Relaxed point defects in Mg2C3 (C2/m)

Each is one defect in a periodic cell, named by the atoms that it adds and removes. Nearby atoms may have rearranged, and its site needn't be the most stable one. Unless it was free, the lattice is the bulk crystal's, which may come from another functional.

One interstitial O atom (C45Mg30O), relaxed in r2SCAN with the lattice free:
76
Lattice="3.6101 7.0082 -4.932 -0.0196 14.0925 0.0273 15.5136 14.0104 -5.0188" pbc="T T T"
C 17.341 28.079 -8.763
C 17.357 32.809 -8.798
C 17.317 23.379 -8.728
Mg 17.206 30.457 -8.593
Mg 14.874 18.673 -8.457
Mg 17.271 21.048 -8.454
Mg 14.925 23.4 -8.354
Mg 17.262 25.727 -8.414
Mg 14.891 28.062 -8.414
Mg 14.903 16.316 -6.576
Mg 12.583 13.99 -6.51
Mg 12.568 18.672 -6.486
Mg 14.951 21.013 -6.501
Mg 10.214 21.09 -6.459
Mg 12.562 23.397 -6.529
Mg 10.175 25.763 -6.473
Mg 14.944 25.758 -6.458
C 7.735 11.694 -6.173
C 10.113 14.034 -6.161
C 12.521 16.344 -6.169
Mg 10.232 16.399 -6.169
C 14.925 18.637 -6.212
C 12.519 21.033 -6.187
C 10.151 23.418 -6.222
C 12.46 25.758 -6.178
C 14.872 28.107 -6.156
C 7.76 21.058 -6.14
C 14.84 23.392 -6.14
C 7.598 16.398 -6.029
C 10.094 18.792 -6.047
C 5.932 9.211 -5.293
C 8.311 11.663 -4.978
C 10.737 14.007 -4.988
C 13.12 16.354 -4.981
C 15.492 18.689 -5.014
C 8.395 21.027 -4.978
C 13.12 21.05 -5.005
C 10.719 23.42 -5.03
C 13.093 25.783 -5.016
C 3.602 7.054 -4.922
C 5.963 14.024 -4.946
C 3.592 16.398 -4.899
C 8.319 16.39 -4.93
C 5.95 18.764 -4.925
C 10.762 18.764 -4.914
C 6.755 9.063 -4.231
C 8.902 11.643 -3.791
C 6.601 14.046 -3.783
C 11.349 13.998 -3.813
C 9.065 16.382 -3.829
C 6.591 18.752 -3.768
C 9.007 21.036 -3.804
C 11.306 23.424 -3.846
C 4.205 7.084 -3.742
C 4.162 11.732 -3.736
C 4.225 16.41 -3.742
C 11.393 18.73 -3.748
Mg 8.89 9.279 -3.525
Mg 8.903 14.021 -3.489
Mg 6.498 16.403 -3.514
Mg 8.911 18.736 -3.49
Mg 6.525 21.044 -3.472
Mg 4.169 9.424 -3.35
Mg 6.475 11.783 -3.362
Mg 4.124 14.076 -3.435
Mg 4.116 18.779 -3.438
O 6.23 9.813 -3.089
Mg 1.832 4.688 -1.562
Mg 4.202 7.03 -1.512
Mg 1.785 9.37 -1.471
Mg 4.183 11.744 -1.467
Mg 1.807 14.059 -1.507
Mg 4.284 16.437 -1.485
C 1.632 16.434 -1.419
C 1.72 7.014 -1.177
C 1.709 11.75 -1.155
